Relaxed structures from a DFT study of an interstitial N2 molecule in amorphous In-Ga-Zn oxide (In:Ga:Zn = 10:1:1)

They can include metastable forms and reference structures, such as a clean host or a free molecule. Learned potentials proposed many of the starting structures, and made any amorphous part.

A periodic cell (Ga6In60N2O105Zn6), relaxed in r2SCAN:
179
Lattice="13.3636 0 0 0 13.3636 0 0 0 13.3636" pbc="T T T"
In 6.365 10.003 0.094
In 4.256 3.321 0.155
O 3.433 8.165 0.207
In 10.652 3.605 0.276
O 0.938 6.138 0.533
In 8.155 6.41 0.584
O 2.246 13.07 0.843
O 11.129 1.593 0.923
O 4.312 5.518 0.855
O 1.447 9.949 0.862
In 7.612 3.293 1.039
O 12.511 4.201 1.036
O 6.697 8.163 1.209
O 4.578 10.665 1.192
Zn 8.276 12.599 1.163
O 2.552 3.127 1.347
O 10.039 9.74 1.402
In 2.711 6.746 1.546
In 12.956 9.375 1.534
O 7.893 1.165 1.714
O 7.393 10.985 1.713
O 5.638 2.858 1.783
O 4.664 0.071 1.871
O 7.109 5.144 1.91
In 12.959 2.262 1.958
O 10.076 12.719 2.017
O 9.544 3.394 2.192
O 12.248 7.599 2.152
In 2.733 1.213 2.299
In 2.892 10.003 2.322
In 13.076 5.747 2.532
In 8.266 9.132 2.524
Zn 5.197 4.664 2.558
O 8.853 7.07 2.611
In 9.832 1.32 2.769
Zn 5.545 7.863 2.779
In 6.146 1.044 2.872
O 12.54 10.848 2.893
In 5.611 11.254 2.948
O 3.691 8.135 2.968
In 10.498 11.005 3.075
O 0.859 1.28 3.279
O 1.679 6.358 3.309
Zn 10.701 7.469 3.298
O 0.441 3.943 3.405
O 11.601 2.303 3.688
O 5.559 6.167 3.806
O 1.486 9.288 3.771
O 6.482 9.358 3.802
O 3.66 11.306 3.805
O 11.401 5.776 3.902
In 7.667 5.922 3.9
N 12.17 13.243 3.89
O 4.071 3.743 4.023
O 9.898 9.088 4.045
O 6.671 12.587 4.021
In 10.442 4.012 4.148
O 3.49 1.013 4.301
In 2.241 4.582 4.279
In 0.286 10.644 4.611
O 8.44 4.203 4.674
O 6.114 1.628 4.844
O 9.173 1.182 4.855
In 0.003 2.536 4.94
In 2.6 7.879 4.878
Ga 3.095 12.681 4.876
N 12.286 12.924 4.935
O 9.978 11.499 5.039
Ga 4.483 2.447 5.283
O 1.373 12.212 5.413
O 3.136 5.976 5.713
In 7.641 2.669 5.807
In 5.223 5.73 5.882
O 6.995 6.954 5.872
In 6.308 8.993 5.868
Ga 9.555 13.038 5.886
O 12.382 9.842 5.968
In 6.234 12.789 6.016
O 11.389 3.706 6.109
O 1.335 3.808 6.077
In 10.241 9.607 6.085
O 0.943 7.443 6.227
O 4.149 8.796 6.219
O 5.788 3.731 6.294
O 4.097 12.513 6.419
O 13.353 1.426 6.753
O 8.295 9.095 6.845
O 3.623 2.256 6.942
Ga 12.86 8.301 6.873
O 11.13 7.595 6.998
O 6.068 10.772 6.987
O 8.115 12.594 6.952
In 11.145 1.98 7.216
O 9.04 5.38 7.312
In 1.611 5.696 7.3
In 0.684 12.703 7.307
O 10.751 13.35 7.284
In 11.172 5.489 7.366
O 6.16 0.931 7.54
O 8.843 2.336 7.477
In 3.92 10.566 7.492
In 1.602 2.53 7.831
In 8.106 7.122 7.86
O 5.1 5.721 7.961
O 10.311 10.388 8.128
O 1.842 10.85 8.075
In 8.059 10.794 8.131
In 4.205 0.504 8.169
O 13.113 5.17 8.177
In 4.718 3.671 8.252
O 2.074 0.431 8.46
O 13.05 8.776 8.634
In 7.934 0.759 8.724
O 2.623 4.287 8.701
O 2.399 6.978 8.837
In 8.663 3.938 8.904
O 6.528 7.941 8.949
In 4.53 7.383 9.003
O 13.002 12.544 9.088
O 11.66 2.256 9.177
O 4.125 12.049 9.227
In 10.977 12.127 9.235
O 3.807 9.336 9.349
O 10.652 4.86 9.425
In 1.6 8.906 9.354
O 6.412 3.45 9.528
In 11.141 8.856 9.453
O 8.966 12.413 9.509
O 4.133 2.025 9.687
O 9.221 7.989 9.673
O 0.807 2.539 9.88
O 7.009 10.549 9.911
In 12.585 4.112 9.975
O 8.092 5.598 10.01
In 2.074 12.015 9.98
Zn 13.081 0.886 10.114
O 8.817 2.197 10.173
O 6.704 0.217 10.359
In 2.388 5.546 10.513
In 5.017 10.765 10.62
Ga 10.536 2.007 10.669
O 11.726 7.253 10.798
In 7.415 8.521 10.771
O 4.471 6.111 10.859
In 9.893 6.231 10.893
O 1.046 10.377 10.873
O 11.046 10.459 10.925
In 5.812 1.869 11.03
In 2.53 1.973 11.026
In 6.398 5.002 10.987
O 11.31 0.356 11.058
O 1.385 0.192 11.285
O 1.7 7.759 11.304
In 7.872 12.016 11.292
O 0.439 5.135 11.383
O 11.328 3.331 11.68
O 5.504 8.987 11.768
Zn 12.77 10.73 11.806
O 3.33 11.309 11.833
O 2.778 3.876 11.953
O 6.899 6.663 12.204
In 13.262 7.116 12.183
O 8.244 9.85 12.242
O 4.16 1.323 12.398
O 6.107 3.458 12.422
In 2.353 9.518 12.404
O 5.995 11.815 12.384
In 10.223 9.255 12.73
In 4.955 7.108 12.75
O 9.669 7.221 12.75
O 9.024 12.809 12.777
O 12.402 9.034 12.908
Ga 0.861 0.076 13.093
O 8.835 4.46 13.078
O 12.809 12.226 13.105
In 1.024 4.009 13.243
In 10.986 13.214 13.162
In 4.189 12.637 13.339
O 0.444 1.875 13.358

A periodic cell (Ga6In60N2O105Zn6), relaxed in HSE06:
179
Lattice="13.3636 0 0 0 13.3636 0 0 0 13.3636" pbc="T T T"
In 4.265 3.304 0.142
In 6.374 10.005 0.097
O 3.423 8.154 0.197
In 10.659 3.591 0.281
O 0.937 6.123 0.516
In 8.143 6.398 0.586
O 2.249 13.078 0.81
O 11.122 1.586 0.92
O 4.297 5.519 0.857
O 1.456 9.931 0.887
O 12.515 4.188 1.035
In 7.641 3.286 1.112
O 6.708 8.177 1.221
O 4.59 10.668 1.201
Zn 8.302 12.592 1.173
O 2.566 3.095 1.309
O 10.021 9.736 1.413
In 2.702 6.742 1.534
In 12.966 9.365 1.539
O 7.891 1.155 1.743
O 7.391 10.983 1.722
O 4.651 0.115 1.834
O 5.656 2.864 1.771
O 7.119 5.145 1.931
In 12.95 2.259 1.952
O 10.082 12.717 2.051
O 9.563 3.361 2.227
O 12.276 7.599 2.172
In 2.734 1.203 2.278
In 2.907 9.995 2.331
In 13.076 5.734 2.527
In 8.263 9.127 2.526
Zn 5.188 4.665 2.553
O 8.839 7.073 2.62
In 9.838 1.306 2.786
Zn 5.543 7.857 2.782
In 6.129 1.039 2.866
O 12.536 10.809 2.912
O 3.685 8.125 2.961
In 5.621 11.229 2.954
In 10.502 10.994 3.08
O 0.864 1.279 3.246
O 1.673 6.354 3.288
Zn 10.701 7.466 3.284
O 0.458 3.939 3.402
O 11.624 2.294 3.707
O 5.578 6.161 3.819
O 1.519 9.309 3.802
O 6.484 9.358 3.809
O 3.664 11.325 3.776
O 11.393 5.752 3.854
In 7.671 5.92 3.902
N 12.194 13.22 3.892
O 4.043 3.748 4.016
O 6.603 12.596 4.038
O 9.893 9.091 4.05
In 10.459 3.998 4.162
O 3.479 1.004 4.292
In 2.234 4.606 4.289
In 0.284 10.626 4.622
O 8.463 4.232 4.695
O 9.169 1.18 4.849
O 6.116 1.67 4.815
In 0.06 2.499 4.906
In 2.603 7.887 4.884
Ga 3.095 12.672 4.872
N 12.291 12.932 4.94
O 9.996 11.502 5.045
Ga 4.475 2.451 5.265
O 1.372 12.191 5.424
O 3.132 5.993 5.706
In 7.636 2.69 5.787
In 5.218 5.74 5.884
O 6.971 6.978 5.89
In 6.297 9.002 5.864
Ga 9.546 13.041 5.88
O 12.384 9.831 5.973
In 6.224 12.761 6.034
O 11.338 3.732 6.138
O 1.337 3.808 6.069
In 10.245 9.613 6.084
O 0.956 7.455 6.247
O 4.143 8.829 6.196
O 5.779 3.746 6.286
O 4.087 12.492 6.42
O 0.006 1.433 6.731
O 3.63 2.253 6.931
Ga 12.859 8.295 6.886
O 8.293 9.11 6.85
O 8.111 12.576 6.941
O 11.139 7.583 6.975
O 6.062 10.758 6.997
In 11.157 1.998 7.208
O 10.717 0.028 7.282
In 1.612 5.706 7.306
In 0.711 12.698 7.314
O 9.027 5.419 7.363
In 11.162 5.499 7.385
O 6.15 0.886 7.542
O 8.799 2.357 7.466
In 3.914 10.557 7.502
In 1.611 2.531 7.812
O 5.042 5.73 7.945
In 8.104 7.162 7.853
O 10.31 10.387 8.13
In 8.059 10.801 8.134
O 1.853 10.854 8.106
In 4.198 0.495 8.159
In 4.717 3.676 8.233
O 13.116 5.183 8.169
O 2.079 0.43 8.454
O 13.044 8.769 8.647
In 7.937 0.771 8.712
O 2.622 4.283 8.681
In 8.657 3.952 8.903
O 2.386 6.971 8.869
In 4.524 7.369 9.031
O 6.534 7.878 9.007
O 12.968 12.562 9.044
O 11.674 2.282 9.16
O 4.136 12.046 9.239
In 10.961 12.139 9.206
O 3.813 9.322 9.342
O 10.672 4.873 9.426
In 1.589 8.905 9.378
O 6.389 3.476 9.517
In 11.142 8.875 9.475
O 8.959 12.417 9.499
O 4.13 2.019 9.663
O 9.228 7.986 9.672
O 0.819 2.542 9.855
O 7.018 10.545 9.912
In 12.6 4.122 9.959
In 2.103 12.009 9.995
Zn 13.084 0.889 10.084
O 8.837 2.21 10.134
O 8.124 5.545 10.096
O 6.743 0.256 10.373
In 2.393 5.506 10.495
Ga 10.547 2.04 10.646
In 5.025 10.745 10.62
O 11.723 7.277 10.827
In 7.427 8.52 10.787
O 4.455 6.103 10.864
In 9.911 6.244 10.883
O 1.05 10.4 10.882
O 11.042 10.455 10.932
O 11.304 0.386 11.039
In 5.795 1.881 11.006
In 2.536 1.968 11.001
In 6.393 4.999 10.999
O 1.393 0.197 11.265
O 1.684 7.803 11.319
In 7.867 12.031 11.286
O 0.453 5.141 11.364
O 11.321 3.352 11.678
O 5.518 8.984 11.777
Zn 12.761 10.73 11.813
O 3.347 11.29 11.837
O 2.765 3.856 11.941
O 6.87 6.646 12.233
In 13.276 7.117 12.176
O 8.248 9.834 12.245
O 4.158 1.312 12.364
O 6.068 3.454 12.389
In 2.344 9.53 12.421
O 5.998 11.805 12.373
In 4.935 7.106 12.74
O 9.645 7.212 12.747
In 10.216 9.238 12.751
O 9.045 12.763 12.779
O 12.393 9.036 12.928
Ga 0.862 0.091 13.074
O 8.833 4.426 13.149
O 12.8 12.257 13.083
In 10.988 13.241 13.123
In 1.03 3.999 13.238
In 4.194 12.641 13.327
O 0.43 1.881 13.358
